Relaxed structures: Fm-3m Al(100) on Pnma PdSi(011)

10 cells of Al(100) on 2 of PdSi(011), with [011] along [100]; the film is strained by +0.0% and −0.5% in the plane and +0.4% along its normal. The learned potential PET-MAD placed the film on the substrate, for up to three pairs of terminations. DFT then relaxed up to 6 Å on each side of the interface, with the rest of the substrate held and the rest of the film rigid, and the same atoms of each slab alone.

The interface (Al60Pd32Si32), relaxed in r2SCAN+rVV10:
124
Lattice="5.5992 0 0 0 14.0618 0 0 0 35.84" pbc="T T F"
Si 1.859 0.62 6.763
Si 0.947 4.138 6.769
Si 1.859 7.651 6.763
Si 0.947 11.169 6.769
Pd 2.796 2.75 7.511
Pd 0.005 6.267 7.506
Pd 2.796 9.781 7.511
Pd 0.005 13.298 7.506
Pd 0.07 2.05 7.791
Pd 2.732 5.567 7.798
Pd 0.07 9.081 7.791
Pd 2.732 12.597 7.798
Si 3.797 0.632 8.39
Si 4.603 4.146 8.394
Si 3.797 7.663 8.39
Si 4.603 11.177 8.394
Si 1.812 2.096 9.578
Si 0.988 5.612 9.578
Si 1.812 9.127 9.578
Si 0.988 12.643 9.578
Pd 5.57 0.695 10.344
Pd 2.829 4.213 10.349
Pd 5.57 7.725 10.344
Pd 2.829 11.243 10.349
Pd 2.793 0.045 10.649
Pd 0.007 3.559 10.646
Pd 2.793 7.076 10.649
Pd 0.007 10.59 10.646
Si 3.771 2.152 11.424
Si 4.629 5.666 11.425
Si 3.771 9.183 11.424
Si 4.629 12.697 11.425
Si 1.012 0.189 12.501
Si 1.794 3.713 12.506
Si 1.014 7.219 12.506
Si 1.789 10.729 12.506
Pd 5.569 2.283 13.269
Pd 2.837 5.795 13.297
Pd 5.569 9.305 13.284
Pd 2.832 12.826 13.27
Pd 2.757 1.667 13.614
Pd 0.046 5.175 13.617
Pd 2.767 8.683 13.607
Pd 0.04 12.199 13.604
Si 4.582 0.239 14.347
Si 3.837 3.754 14.378
Si 4.597 7.268 14.416
Si 3.802 10.783 14.389
Si 0.962 1.784 15.515
Si 1.804 5.302 15.532
Si 0.977 8.799 15.511
Si 1.859 12.306 15.505
Pd 5.565 10.93 16.246
Pd 2.836 0.346 16.258
Pd 5.567 3.898 16.328
Pd 2.847 7.439 16.278
Pd 0.054 13.723 16.446
Pd 2.774 3.152 16.465
Pd 0.046 6.713 16.59
Pd 2.74 10.236 16.55
Si 4.622 1.754 17.241
Si 3.717 5.318 17.172
Si 4.651 8.902 17.218
Si 3.821 12.372 17.308
Al 0.023 5.341 19.013
Al 2.789 8.177 18.968
Al 0.023 10.9 18.959
Al 2.832 2.571 19.095
Al 2.758 10.972 19.136
Al 2.699 13.841 19.054
Al 5.562 13.848 19.067
Al 0.11 2.635 19.24
Al 0.078 8.053 19.243
Al 2.755 5.376 19.378
Al 1.393 12.386 21.026
Al 1.391 1.139 21.096
Al 4.189 1.127 21.085
Al 4.23 3.943 21.133
Al 4.22 6.778 21.131
Al 1.386 9.568 21.088
Al 4.194 9.582 21.066
Al 4.206 12.388 21.052
Al 1.422 3.952 21.195
Al 1.42 6.766 21.204
Al 2.826 8.186 23.146
Al 2.806 11 23.124
Al 5.593 10.982 23.119
Al 2.808 13.775 23.121
Al 5.596 13.794 23.136
Al 0.006 2.524 23.166
Al 2.822 2.531 23.153
Al 2.817 5.356 23.189
Al 5.593 5.359 23.164
Al 0.006 8.194 23.165
Al 1.408 1.138 25.18
Al 4.207 1.138 25.18
Al 1.408 3.951 25.18
Al 4.207 3.951 25.18
Al 1.408 6.763 25.18
Al 4.207 6.763 25.18
Al 1.408 9.575 25.18
Al 4.207 9.575 25.18
Al 1.408 12.388 25.18
Al 4.207 12.388 25.18
Al 0.005 2.543 27.198
Al 2.805 2.543 27.198
Al 0.005 5.356 27.198
Al 2.805 5.356 27.198
Al 0.005 8.168 27.198
Al 2.805 8.168 27.198
Al 0.005 10.98 27.198
Al 2.805 10.98 27.198
Al 0.005 13.793 27.198
Al 2.805 13.793 27.198
Al 1.406 1.135 29.231
Al 4.205 1.135 29.231
Al 1.406 3.948 29.231
Al 4.205 3.948 29.231
Al 1.406 6.76 29.231
Al 4.205 6.76 29.231
Al 1.406 9.572 29.231
Al 4.205 9.572 29.231
Al 1.406 12.385 29.231
Al 4.205 12.385 29.231

The strained slab of Fm-3m Al(100) alone (Al60), relaxed in r2SCAN+rVV10:
60
Lattice="5.5992 0 0 0 14.0618 0 0 0 24" pbc="T T F"
Al 0.017 2.543 6.899
Al 2.817 2.543 6.899
Al 0.017 5.355 6.899
Al 2.817 5.355 6.899
Al 0.017 8.167 6.899
Al 2.817 8.167 6.899
Al 0.017 10.98 6.899
Al 2.817 10.98 6.899
Al 0.017 13.792 6.899
Al 2.817 13.792 6.899
Al 1.417 1.137 8.938
Al 4.217 1.137 8.938
Al 1.417 3.949 8.938
Al 4.217 3.949 8.938
Al 1.417 6.761 8.938
Al 4.217 6.761 8.938
Al 1.417 9.574 8.938
Al 4.217 9.574 8.938
Al 1.417 12.386 8.938
Al 4.217 12.386 8.938
Al 0.018 2.543 10.981
Al 2.817 2.543 10.981
Al 0.018 5.355 10.981
Al 2.817 5.355 10.981
Al 0.018 8.168 10.981
Al 2.817 8.168 10.981
Al 0.018 10.98 10.981
Al 2.817 10.98 10.981
Al 0.018 13.793 10.981
Al 2.817 13.793 10.981
Al 1.418 1.137 13.012
Al 4.218 1.137 13.012
Al 1.418 3.949 13.012
Al 4.218 3.949 13.012
Al 1.418 6.762 13.012
Al 4.218 6.762 13.012
Al 1.418 9.574 13.012
Al 4.218 9.574 13.012
Al 1.418 12.386 13.012
Al 4.218 12.386 13.012
Al 0.016 2.542 15.03
Al 2.815 2.542 15.03
Al 0.016 5.354 15.03
Al 2.815 5.354 15.03
Al 0.016 8.167 15.03
Al 2.815 8.167 15.03
Al 0.016 10.979 15.03
Al 2.815 10.979 15.03
Al 0.016 13.791 15.03
Al 2.815 13.791 15.03
Al 1.416 1.134 17.063
Al 4.215 1.134 17.063
Al 1.416 3.946 17.063
Al 4.215 3.946 17.063
Al 1.416 6.759 17.063
Al 4.215 6.759 17.063
Al 1.416 9.571 17.063
Al 4.215 9.571 17.063
Al 1.416 12.383 17.063
Al 4.215 12.383 17.063
